Relaxed structures from a DFT study of an adlayer of Me-amd on Si-terminated MnP-type RhSi(011) (axes b < a < c)

They can include metastable forms and reference structures, such as a clean host or a free molecule. Learned potentials proposed many of the starting structures, and made any amorphous part.

A slab (C28H63N14Rh48Si48), relaxed in rev-vdW-DF2 with the first 48 atoms held:
201
Lattice="13.2151 0 0 -5.5688 11.9845 0 0 0 27.5" pbc="T T F"
Si 12.645 1.027 6
Si 5.431 1.414 6
Si 7.949 4.023 6
Si 0.735 4.41 6
Si 3.253 7.019 6
Si 9.255 7.406 6
Si -1.443 10.016 6
Si 4.559 10.403 6
Rh 10.353 0.718 6.726
Rh 1.421 2.201 6.726
Rh 5.657 3.714 6.726
Rh 9.94 5.197 6.726
Rh 0.961 6.71 6.726
Rh 5.244 8.194 6.726
Rh -3.735 9.707 6.726
Rh 0.548 11.19 6.726
Rh 3.475 0.243 6.992
Rh 7.711 1.756 6.992
Rh -1.221 3.239 6.992
Rh 3.015 4.752 6.992
Rh 7.298 6.235 6.992
Rh -1.681 7.748 6.992
Rh 2.602 9.231 6.992
Rh 6.838 10.744 6.992
Si 3.701 2.543 7.718
Si 9.702 2.93 7.718
Si -0.995 5.539 7.718
Si 5.006 5.926 7.718
Si 7.524 8.535 7.718
Si 0.31 8.922 7.718
Si 2.828 11.531 7.718
Si -4.386 11.918 7.718
Si 0.161 2.173 8.795
Si 6.162 2.559 8.795
Si 8.68 5.169 8.795
Si 1.466 5.556 8.795
Si 3.984 8.165 8.795
Si -3.23 8.552 8.795
Si -0.712 11.161 8.795
Si 5.289 11.548 8.795
Rh 6.848 0.35 9.521
Rh 11.084 1.863 9.521
Rh 2.152 3.346 9.521
Rh 6.388 4.859 9.521
Rh -2.544 6.343 9.521
Rh 1.692 7.856 9.521
Rh 5.975 9.339 9.521
Rh -3.004 10.852 9.521
Rh 8.448 2.944 9.711
Rh -0.462 4.378 9.704
Rh 8.075 7.405 9.722
Rh -0.954 8.951 9.695
Rh 3.347 10.375 9.731
Rh 7.573 11.921 9.705
Rh 4.229 1.384 9.827
Rh 3.727 5.905 9.791
Si 9.114 0.724 10.428
Si -0.279 6.735 10.363
Si 5.793 7.07 10.43
Si 1.972 1.042 10.51
Si 10.443 4.092 10.511
Si 8.271 9.69 10.515
Si 1.079 10.062 10.515
Si 4.392 3.722 10.562
Si 5.647 0.434 11.717
Si 11.64 0.852 11.674
Si 1.023 3.415 11.672
Si 6.999 3.822 11.693
Si 9.463 6.474 11.722
Si 2.276 6.829 11.711
Si 4.72 9.43 11.7
Si -2.473 9.81 11.68
Rh 7.733 1.614 12.149
Rh -1.696 7.587 12.076
Rh 6.781 10.584 12.146
Rh -1.375 3.213 12.212
Rh 7.146 6.163 12.173
Rh 0.317 5.594 12.272
Rh 2.404 9.153 12.338
Rh 0.693 1.152 12.394
Rh 4.533 7.162 12.367
Rh 4.123 11.625 12.39
Rh 4.985 2.62 12.499
Rh 9.27 4.229 12.546
Rh 3.037 4.66 12.53
Rh -0.16 10.153 12.465
Rh 3.31 0.059 12.617
Rh 8.77 8.627 12.623
Si 9.893 1.998 13.224
Si 5.329 4.992 13.195
Si 0.382 7.865 13.18
Si 6.485 8.318 13.169
Si -1.834 5.455 13.262
Si -4.382 10.963 13.251
Si 1.964 11.335 13.339
Si 2.691 2.299 13.389
H 7.015 1.889 14.279
H 0.216 1.317 14.537
H 0.835 5.069 14.472
H -0.157 10.638 14.493
H 0.072 3.079 14.631
H 11.749 0.521 14.655
H 5.52 1.014 14.668
N 2.896 5.04 14.655
H -2.405 8.054 14.692
N -2.095 11.417 14.737
N 8.758 8.143 14.8
H 9.112 4.097 14.858
C 6.551 1.193 15.01
N 10.072 1.706 14.986
N 5.164 5.163 14.99
N 0.11 7.649 15.005
N 6.484 8.265 14.978
H 4.437 8.51 15.027
H 4.717 11.584 14.965
C 0.543 2.208 15.107
N 2.001 2.289 15.094
N -1.312 5.717 15.068
H 1.641 9.028 15.109
N -4.344 11.165 15.064
N 1.769 11.955 15.066
C 10.838 0.509 15.258
C 1.592 5.129 15.261
H 7.187 5.457 15.275
C -0.924 10.749 15.279
H 4.51 2.632 15.371
H 11.299 3.746 15.351
H 6.878 10.719 15.375
H 7.684 3.269 15.482
C 3.905 5.213 15.476
C -3.187 7.975 15.454
C 7.695 8.115 15.566
H -1.189 9.737 15.613
H 3.416 10.123 15.598
C -3.116 11.303 15.569
C 8.705 3.555 15.739
C -0.64 6.733 15.653
C 5.277 8.48 15.739
H 1.502 6.088 15.767
C 1.023 8.454 15.812
C 6.287 5.306 15.885
H -3.128 6.991 15.943
H 6.527 1.642 16.009
H 1.398 4.345 16.006
C -1.671 4.615 15.97
C 7.741 11.044 15.963
H 0.188 2.113 16.143
C 9.501 2.337 16.068
H -0.45 11.295 16.109
H -3.007 8.74 16.228
H 11.069 0.479 16.33
C 2.607 2.382 16.331
H 5.317 9.431 16.292
C 4.098 2.359 16.351
H 1.699 7.816 16.407
C 1.955 11.477 16.352
H 13.084 0.013 16.457
H 6.412 4.415 16.519
H 6.17 6.168 16.546
H 5.067 7.678 16.462
H 0.523 9.152 16.497
H 4.47 1.359 16.614
H 8.66 4.247 16.588
H -0.83 4.332 16.62
H 10.676 4.854 16.602
C 3.067 10.507 16.559
H 7.932 10.303 16.748
C 3.661 5.495 16.941
H 4.5 3.037 17.116
H 3.331 6.539 17.075
C 7.815 7.883 17.056
H 3.892 11.044 17.052
C -2.937 11.258 17.069
C -0.679 6.834 17.162
H 8.169 6.857 17.25
H 2.78 9.673 17.217
N 9.663 1.871 17.267
H 2.863 4.853 17.331
N 1.233 11.936 17.331
N 1.883 2.466 17.412
H -1.938 11.586 17.37
H -0.663 7.885 17.477
H 8.56 8.55 17.509
H -3.089 10.245 17.476
H -3.68 11.92 17.534
H 4.556 5.343 17.552
H 0.193 6.338 17.623
H -1.577 6.367 17.575
H 6.866 8.03 17.584
H 7.929 2.562 18.305
C 9.034 2.558 18.377
H 9.363 3.614 18.488
C 2.553 2.449 18.698
C 1.556 11.505 18.676
H 3.249 1.597 18.826
H 1.364 10.423 18.837
H 3.147 3.365 18.897
H 2.613 11.689 18.948
H 9.299 2.044 19.312
H 6.496 0.07 19.392
H 1.795 2.381 19.492

A slab (C32H72N16Rh48Si48), relaxed in rev-vdW-DF2 with the first 48 atoms held:
216
Lattice="13.2151 0 0 -5.5688 11.9845 0 0 0 27.5" pbc="T T F"
Si 12.645 1.027 6
Si 5.431 1.414 6
Si 7.949 4.023 6
Si 0.735 4.41 6
Si 3.253 7.019 6
Si 9.255 7.406 6
Si -1.443 10.016 6
Si 4.559 10.403 6
Rh 10.353 0.718 6.726
Rh 1.421 2.201 6.726
Rh 5.657 3.714 6.726
Rh 9.94 5.197 6.726
Rh 0.961 6.71 6.726
Rh 5.244 8.194 6.726
Rh -3.735 9.707 6.726
Rh 0.548 11.19 6.726
Rh 3.475 0.243 6.992
Rh 7.711 1.756 6.992
Rh -1.221 3.239 6.992
Rh 3.015 4.752 6.992
Rh 7.298 6.235 6.992
Rh -1.681 7.748 6.992
Rh 2.602 9.231 6.992
Rh 6.838 10.744 6.992
Si 3.701 2.543 7.718
Si 9.702 2.93 7.718
Si -0.995 5.539 7.718
Si 5.006 5.926 7.718
Si 7.524 8.535 7.718
Si 0.31 8.922 7.718
Si 2.828 11.531 7.718
Si -4.386 11.918 7.718
Si 0.161 2.173 8.795
Si 6.162 2.559 8.795
Si 8.68 5.169 8.795
Si 1.466 5.556 8.795
Si 3.984 8.165 8.795
Si -3.23 8.552 8.795
Si -0.712 11.161 8.795
Si 5.289 11.548 8.795
Rh 6.848 0.35 9.521
Rh 11.084 1.863 9.521
Rh 2.152 3.346 9.521
Rh 6.388 4.859 9.521
Rh -2.544 6.343 9.521
Rh 1.692 7.856 9.521
Rh 5.975 9.339 9.521
Rh -3.004 10.852 9.521
Rh 4.24 1.407 9.716
Rh -0.445 4.399 9.711
Rh 3.738 5.926 9.742
Rh 8.047 7.386 9.72
Rh -0.953 8.917 9.71
Rh 7.557 11.899 9.711
Rh 8.429 2.92 9.769
Rh 3.384 10.401 9.783
Si 1.943 1.089 10.428
Si 10.495 4.066 10.426
Si 9.129 0.723 10.495
Si 4.415 3.722 10.515
Si -0.209 6.679 10.524
Si 5.75 7.073 10.504
Si 8.247 9.695 10.487
Si 1.1 10.024 10.478
Si 5.609 0.468 11.642
Si 11.67 0.744 11.613
Si 6.938 3.826 11.638
Si 0.983 3.504 11.727
Si 9.437 6.447 11.656
Si 2.233 6.772 11.74
Si 4.74 9.368 11.726
Si -2.475 9.805 11.673
Rh 3.29 0.154 12.149
Rh -1.699 7.588 12.127
Rh -1.354 3.142 12.163
Rh 7.143 6.133 12.206
Rh 6.831 10.528 12.197
Rh 7.678 1.62 12.337
Rh 3.061 4.561 12.287
Rh 2.364 9.101 12.328
Rh 0.694 1.156 12.369
Rh 9.242 4.096 12.367
Rh -0.212 10.143 12.369
Rh 5.033 2.66 12.498
Rh 4.534 7.106 12.517
Rh 8.808 8.638 12.482
Rh 4.084 11.558 12.502
Rh 0.247 5.65 12.666
Si -2.044 5.318 13.091
Si 10.096 1.874 13.159
Si 1.741 11.334 13.158
Si 2.691 2.215 13.257
Si 0.393 8.004 13.431
Si 6.545 8.173 13.377
Si -4.137 11.034 13.374
Si 5.386 4.975 13.506
H -2.153 8.191 14.16
H 6.731 10.822 14.317
N 7.456 2.027 14.381
H 7.312 4.132 14.449
H 4.224 9.234 14.443
H 8.942 3.508 14.473
H 8.827 7.927 14.631
N 4.236 11.303 14.604
H 0.341 2.345 14.698
H 3.481 4.447 14.717
C 7.912 3.308 14.839
N 0.077 5.271 14.793
H 4.422 0.575 14.904
N 10.286 1.537 14.941
H 4.935 2.297 14.888
H 1.81 4.242 14.861
N -2.162 5.507 14.862
H 8.991 5.784 14.877
N 1.382 11.833 14.869
N 2.847 1.949 15.029
H 1.984 5.998 15.057
C -1.713 8.551 15.111
H 4.395 7.182 15.174
N -0.3 8.168 15.163
N 6.804 8.158 15.157
H -1.875 9.642 15.163
C 4.033 10.01 15.19
N -4.591 11.241 15.153
C 7.142 1.114 15.276
C 4.223 1.568 15.326
H 11.145 3.365 15.327
C 1.38 5.127 15.331
H 1.031 9.871 15.312
C 7.168 11.207 15.259
H 12.32 0.229 15.372
C 10.007 0.301 15.435
N 5.377 4.788 15.4
C -0.99 5.39 15.528
C 8.218 8.255 15.5
H 3.004 9.846 15.542
C 9.817 5.645 15.58
C 3.977 4.566 15.682
C 0.565 2.338 15.779
H 8.55 9.248 15.784
C 0.86 10.837 15.778
C 10.715 2.538 15.894
H 7.943 3.401 15.925
H -2.291 8.07 15.908
H -0.224 10.956 15.93
H 4.717 9.888 16.032
C 2.015 2.215 16.088
H 6.826 10.541 16.059
H 0.055 1.479 16.219
H 0.142 3.231 16.236
H 9.595 4.773 16.203
H 3.524 5.427 16.187
H 9.855 6.513 16.241
C 4.644 7.53 16.187
H 3.776 3.685 16.284
H 8.389 7.572 16.332
C 5.995 8.142 16.274
H 4.354 1.554 16.413
H 1.419 5.009 16.425
C 0.257 8.097 16.424
C -3.934 11.311 16.385
H 9.883 2.911 16.515
H 3.847 8.188 16.534
N -2.648 11.232 16.48
H 11.48 2.146 16.572
C 6.093 4.932 16.595
N 1.476 7.688 16.602
C 6.968 1.474 16.732
N 7.232 5.534 16.679
H 1.38 10.833 16.75
H 6.436 2.422 16.821
C 9.981 0.065 16.931
H 4.641 6.679 16.872
C -1.033 5.335 17.032
H 7.936 1.584 17.239
H 3.546 11.431 17.201
H 6.39 0.718 17.271
N 2.492 2.347 17.29
H -1.488 9.075 17.346
H 5.308 11.498 17.257
H -1.432 4.367 17.375
H -1.713 6.102 17.422
N 6.476 8.607 17.392
H 13.106 0.077 17.51
H 9.934 0.993 17.506
H -0.047 5.481 17.481
C -0.557 8.579 17.612
C -4.819 11.388 17.62
H 4.795 3.481 17.688
H -0.968 11.338 17.727
H 7.982 10.382 17.825
C -2.06 11.424 17.798
C 5.435 4.354 17.856
H 8.679 6.368 17.945
C 7.854 5.643 17.988
H 2.835 6.937 18.002
C 1.934 7.563 17.97
H 3.291 0.45 18.185
H 0.053 9.289 18.19
H 0.577 2.313 18.305
H 8.288 4.682 18.337
H 4.793 5.109 18.345
H -0.788 7.753 18.302
C 1.615 2.69 18.386
H 2.207 8.54 18.426
H 1.553 3.791 18.511
H 4.691 9.117 18.461
H -2.389 10.68 18.548
H -4.248 11.725 18.488
H 6.207 4.076 18.583
C 5.638 8.547 18.571
H 1.195 7.1 18.653
H 7.172 5.999 18.779
H 5.344 7.514 18.849
H 2.033 2.296 19.327
H 6.184 8.973 19.426

A slab (C32H72N16Rh48Si48), relaxed in rev-vdW-DF2 with the first 48 atoms held:
216
Lattice="13.2151 0 0 -5.5688 11.9845 0 0 0 27.5" pbc="T T F"
Si 12.645 1.027 6
Si 5.431 1.414 6
Si 7.949 4.023 6
Si 0.735 4.41 6
Si 3.253 7.019 6
Si 9.255 7.406 6
Si -1.443 10.016 6
Si 4.559 10.403 6
Rh 10.353 0.718 6.726
Rh 1.421 2.201 6.726
Rh 5.657 3.714 6.726
Rh 9.94 5.197 6.726
Rh 0.961 6.71 6.726
Rh 5.244 8.194 6.726
Rh -3.735 9.707 6.726
Rh 0.548 11.19 6.726
Rh 3.475 0.243 6.992
Rh 7.711 1.756 6.992
Rh -1.221 3.239 6.992
Rh 3.015 4.752 6.992
Rh 7.298 6.235 6.992
Rh -1.681 7.748 6.992
Rh 2.602 9.231 6.992
Rh 6.838 10.744 6.992
Si 3.701 2.543 7.718
Si 9.702 2.93 7.718
Si -0.995 5.539 7.718
Si 5.006 5.926 7.718
Si 7.524 8.535 7.718
Si 0.31 8.922 7.718
Si 2.828 11.531 7.718
Si -4.386 11.918 7.718
Si 0.161 2.173 8.795
Si 6.162 2.559 8.795
Si 8.68 5.169 8.795
Si 1.466 5.556 8.795
Si 3.984 8.165 8.795
Si -3.23 8.552 8.795
Si -0.712 11.161 8.795
Si 5.289 11.548 8.795
Rh 6.848 0.35 9.521
Rh 11.084 1.863 9.521
Rh 2.152 3.346 9.521
Rh 6.388 4.859 9.521
Rh -2.544 6.343 9.521
Rh 1.692 7.856 9.521
Rh 5.975 9.339 9.521
Rh -3.004 10.852 9.521
Rh 4.239 1.397 9.729
Rh 8.436 2.934 9.728
Rh -0.457 4.393 9.728
Rh 3.74 5.931 9.729
Rh 8.062 7.389 9.729
Rh -0.956 8.927 9.728
Rh 3.366 10.385 9.728
Rh 7.563 11.923 9.729
Si 9.113 0.72 10.491
Si 1.945 1.078 10.492
Si 4.417 3.716 10.492
Si 10.464 4.074 10.491
Si -0.279 6.713 10.491
Si 5.769 7.07 10.492
Si 8.24 9.709 10.492
Si 1.073 10.066 10.491
Si 5.654 0.414 11.671
Si 11.644 0.808 11.671
Si 0.959 3.41 11.671
Si 6.948 3.804 11.671
Si 9.477 6.406 11.671
Si 2.252 6.8 11.671
Si 4.782 9.402 11.671
Si -2.444 9.797 11.671
Rh 3.299 0.183 12.233
Rh 7.731 1.571 12.232
Rh -1.397 3.179 12.233
Rh 3.036 4.567 12.233
Rh 7.122 6.176 12.233
Rh -1.66 7.564 12.232
Rh 2.427 9.172 12.232
Rh 6.859 10.56 12.233
Rh 0.698 1.123 12.448
Rh 4.983 2.604 12.448
Rh 9.217 4.119 12.447
Rh 0.287 5.6 12.447
Rh 4.521 7.115 12.448
Rh 8.807 8.596 12.448
Rh -0.175 10.111 12.447
Rh 4.111 11.592 12.448
Si 9.986 1.909 13.341
Si 2.656 2.37 13.343
Si 5.29 4.905 13.343
Si -2.041 5.366 13.341
Si 0.594 7.901 13.341
Si 6.479 8.362 13.343
Si -4.102 10.897 13.343
Si 1.782 11.359 13.341
H 12.669 0.558 14.448
H 4.996 1.237 14.446
H 7.97 3.553 14.445
H 0.301 4.232 14.446
H 3.278 6.55 14.447
H 8.819 7.23 14.446
H -1.423 9.546 14.444
H 4.124 10.224 14.446
H 6.559 2.048 14.453
H -0.471 2.317 14.453
H 1.864 5.043 14.452
H 8.048 5.313 14.452
H -2.833 8.041 14.453
H 3.353 8.309 14.453
H 5.687 11.036 14.453
H -1.343 11.305 14.452
C -0.565 1.439 15.115
C 5.802 1.592 15.114
N 10.21 1.669 15.105
N 2.346 2.472 15.106
C 7.953 4.434 15.113
C 1.107 4.587 15.114
N 5.514 4.667 15.107
N -2.353 5.469 15.104
C 3.259 7.431 15.114
C 9.625 7.584 15.114
N 0.819 7.661 15.104
N 6.169 8.465 15.107
C -1.438 10.426 15.113
C 4.93 10.58 15.114
N -3.878 10.659 15.106
N 1.471 11.461 15.104
H 3.319 0.656 15.283
H 8.153 1.785 15.277
H -1.381 3.652 15.277
H 3.456 4.785 15.283
H 7.143 6.649 15.283
H -1.239 7.777 15.277
H 2.443 9.644 15.277
H 7.28 10.777 15.283
H 0.291 1.393 15.782
H 5.399 2.349 15.781
H 8.811 4.386 15.779
H 0.703 5.345 15.78
H 4.115 7.386 15.782
H 9.222 8.341 15.781
H -0.581 10.377 15.778
H 4.526 11.337 15.78
C 6.378 0.445 15.864
C 2.834 1.377 15.932
C 11.367 1.477 15.865
C 9.01 1.65 15.928
C 1.682 3.441 15.865
C -1.864 4.373 15.928
C 6.671 4.474 15.865
C 4.315 4.649 15.932
C 10.201 6.437 15.864
C 6.657 7.37 15.932
C 1.976 7.469 15.864
C -0.381 7.642 15.928
C 5.505 9.434 15.865
C 1.959 10.365 15.928
C -2.72 10.466 15.865
C 8.138 10.641 15.932
H 8.912 0.709 16.483
H 2.022 0.892 16.486
H 4.217 3.708 16.487
H 10.539 3.887 16.484
H -0.48 6.7 16.482
H 5.845 6.884 16.486
H 8.041 9.7 16.487
H 1.147 9.879 16.483
H 3.54 1.742 16.689
H 9.042 2.444 16.686
H -1.157 4.736 16.684
H 4.348 5.443 16.689
H 7.362 7.735 16.69
H -0.35 8.436 16.685
H 2.666 10.728 16.685
H -5.043 11.435 16.689
N 6.323 0.258 17.136
N 11.22 1.348 17.137
N 1.626 3.254 17.137
N 6.526 4.345 17.137
N 10.147 6.25 17.136
N 1.828 7.34 17.136
N 5.449 9.247 17.137
N -2.865 10.337 17.137
H 0.089 1.492 17.712
H 5.577 2.209 17.711
H 8.611 4.488 17.709
H 0.877 5.205 17.71
H 3.912 7.484 17.712
H 9.4 8.201 17.711
H -0.78 10.48 17.708
H 4.699 11.198 17.71
C 5.692 1.169 18.062
C 12.313 1.159 18.062
C 0.992 4.166 18.061
C 7.62 4.156 18.061
C 2.921 7.151 18.062
C 9.516 7.162 18.062
C -1.771 10.148 18.061
C 4.815 10.159 18.061
H 12.388 0.096 18.349
H 4.697 0.791 18.349
H 7.695 3.093 18.349
H -0.004 3.786 18.347
H 2.996 6.089 18.349
H 8.52 6.784 18.35
H -1.696 9.085 18.348
H 3.819 9.779 18.347
H 6.29 1.189 18.988
H 12.079 1.709 18.988
H 1.588 4.186 18.988
H 7.389 4.706 18.987
H -3.101 7.182 18.988
H 2.687 7.701 18.988
H 5.411 10.18 18.988
H -2.002 10.698 18.987

A slab (C32H72N16Rh48Si48), relaxed in rev-vdW-DF2 with the first 48 atoms held:
216
Lattice="13.2151 0 0 -5.5688 11.9845 0 0 0 27.5" pbc="T T F"
Si 12.645 1.027 6
Si 5.431 1.414 6
Si 7.949 4.023 6
Si 0.735 4.41 6
Si 3.253 7.019 6
Si 9.255 7.406 6
Si -1.443 10.016 6
Si 4.559 10.403 6
Rh 10.353 0.718 6.726
Rh 1.421 2.201 6.726
Rh 5.657 3.714 6.726
Rh 9.94 5.197 6.726
Rh 0.961 6.71 6.726
Rh 5.244 8.194 6.726
Rh -3.735 9.707 6.726
Rh 0.548 11.19 6.726
Rh 3.475 0.243 6.992
Rh 7.711 1.756 6.992
Rh -1.221 3.239 6.992
Rh 3.015 4.752 6.992
Rh 7.298 6.235 6.992
Rh -1.681 7.748 6.992
Rh 2.602 9.231 6.992
Rh 6.838 10.744 6.992
Si 3.701 2.543 7.718
Si 9.702 2.93 7.718
Si -0.995 5.539 7.718
Si 5.006 5.926 7.718
Si 7.524 8.535 7.718
Si 0.31 8.922 7.718
Si 2.828 11.531 7.718
Si -4.386 11.918 7.718
Si 0.161 2.173 8.795
Si 6.162 2.559 8.795
Si 8.68 5.169 8.795
Si 1.466 5.556 8.795
Si 3.984 8.165 8.795
Si -3.23 8.552 8.795
Si -0.712 11.161 8.795
Si 5.289 11.548 8.795
Rh 6.848 0.35 9.521
Rh 11.084 1.863 9.521
Rh 2.152 3.346 9.521
Rh 6.388 4.859 9.521
Rh -2.544 6.343 9.521
Rh 1.692 7.856 9.521
Rh 5.975 9.339 9.521
Rh -3.004 10.852 9.521
Rh 4.241 1.403 9.719
Rh 8.429 2.929 9.703
Rh -0.449 4.398 9.707
Rh 3.736 5.924 9.743
Rh 8.054 7.391 9.707
Rh -0.953 8.916 9.72
Rh 3.367 10.377 9.728
Rh 7.559 11.921 9.72
Si 10.487 4.066 10.405
Si 9.127 0.707 10.46
Si 1.946 1.095 10.452
Si 4.416 3.718 10.521
Si 5.752 7.074 10.485
Si 8.25 9.71 10.48
Si 1.088 10.051 10.464
Si -0.207 6.67 10.559
Si 9.467 6.498 11.647
Si 5.639 0.475 11.713
Si 11.645 0.824 11.712
Si 0.964 3.553 11.74
Si 6.929 3.8 11.673
Si 2.24 6.762 11.732
Si 4.785 9.406 11.72
Si -2.427 9.854 11.681
Rh 3.304 0.204 12.192
Rh 7.707 1.572 12.158
Rh -1.393 3.17 12.166
Rh 7.165 6.162 12.169
Rh -1.663 7.623 12.171
Rh 2.424 9.1 12.222
Rh 6.859 10.58 12.208
Rh 9.189 4.163 12.305
Rh 3.055 4.584 12.286
Rh 0.702 1.212 12.399
Rh -0.157 10.174 12.404
Rh 4.128 11.612 12.443
Rh 5.021 2.686 12.515
Rh 4.564 7.136 12.501
Rh 8.851 8.688 12.47
Rh 0.266 5.699 12.743
Si -2.046 5.315 13.083
Si 9.783 2.048 13.253
Si 2.677 2.285 13.318
Si 6.589 8.219 13.327
Si 1.88 11.225 13.28
Si -4.112 11.081 13.379
Si 5.504 5.034 13.509
Si 0.473 8.065 13.473
H -2.03 8.263 14.188
H 6.788 10.787 14.376
H 8.91 7.713 14.478
H 7.168 1.673 14.64
H 3.465 4.813 14.556
H 4.23 10.039 14.62
H 4.476 11.814 14.644
H 8.892 5.383 14.732
H 11.831 1.947 14.805
N -2.243 5.352 14.833
H 4.579 0.911 14.885
H 0.458 2.605 14.893
H 4.967 2.665 14.872
N 0.007 5.292 14.876
N 9.789 2.118 15.033
H 7.343 3.4 14.977
H 4.41 7.846 15.023
H -0.268 11.14 14.995
N 2.918 2.151 15.087
H 1.818 4.415 15.067
N 6.942 8.194 15.078
N -4.516 11.249 15.146
N 1.832 11.17 15.051
H 1.822 6.187 15.238
N -0.165 8.283 15.179
C -1.617 8.497 15.19
C 4.328 1.879 15.319
N 5.365 5.023 15.341
C 8.377 8.158 15.348
C 4.239 10.928 15.267
C 7.251 11.151 15.314
C 7.4 2.401 15.434
H -1.889 9.545 15.412
H 12.368 0.14 15.506
C 3.932 4.954 15.541
C 1.287 5.266 15.488
C 9.689 5.281 15.479
C 11.107 2.101 15.614
C -1.104 5.328 15.558
H 8.809 9.135 15.574
C 0.551 11.256 15.718
H 3.531 5.893 15.932
H -2.128 7.819 15.888
C 2.91 11.099 15.92
C 8.767 2.203 15.973
C 0.679 2.429 15.955
H 9.551 4.338 16.017
H 5.038 10.828 16.001
H 11.326 3.048 16.114
C 4.709 8.017 16.072
H 6.99 10.449 16.109
H 6.029 0.228 16.247
H 0.234 1.475 16.244
H 6.651 2.337 16.224
C 2.138 2.371 16.2
H 3.625 4.133 16.188
H 9.591 6.097 16.195
H 8.53 7.503 16.207
C 6.169 8.265 16.221
H 11.181 1.315 16.381
H 4.517 1.865 16.401
C 0.429 8.237 16.436
N -2.535 11.334 16.405
C -3.824 11.357 16.359
H 4.088 8.816 16.483
H 0.49 10.472 16.473
H 0.201 3.204 16.557
C 6.052 5.085 16.577
H 1.28 5.174 16.585
H 4.47 7.12 16.643
N 1.671 7.912 16.583
N 7.284 5.431 16.654
C -1.226 5.338 17.059
N 9.099 2.213 17.224
N 2.688 11.144 17.193
N 6.766 8.503 17.346
N 2.683 2.523 17.366
H -1.741 4.434 17.421
H -1.852 6.186 17.373
H -1.395 8.997 17.421
H 7.608 11.969 17.521
H -0.259 5.419 17.561
C -4.67 11.41 17.623
H -0.836 11.384 17.642
H 4.724 3.729 17.672
C -0.419 8.574 17.652
C -1.92 11.499 17.719
C 5.212 4.708 17.793
C 7.975 5.563 17.919
C 2.14 7.781 17.95
H 8.264 10.377 17.9
H 4.635 10.486 17.858
H 8.786 4.821 17.991
H 4.401 5.428 17.985
H 8.437 6.565 17.966
H 3.099 7.251 17.967
H 3.46 0.53 18.112
H 7.27 2.961 18.073
C 3.794 11.147 18.127
H 9.771 0.186 18.226
C 8.06 2.212 18.238
H 7.575 1.219 18.288
H -0.568 7.683 18.279
H 0.129 9.298 18.273
H 2.298 8.766 18.43
H -4.105 11.856 18.445
H 0.867 2.302 18.523
C 1.85 2.808 18.516
H 4.952 8.359 18.531
H -2.274 10.766 18.465
H 1.659 3.897 18.608
H 1.451 7.209 18.599
C 6.051 8.428 18.601
H 5.827 4.667 18.694
H 7.362 5.467 18.83
H 3.432 10.834 19.119
H 8.518 2.417 19.217
H 6.403 7.55 19.172
H 6.291 9.311 19.216
H 2.384 2.509 19.432
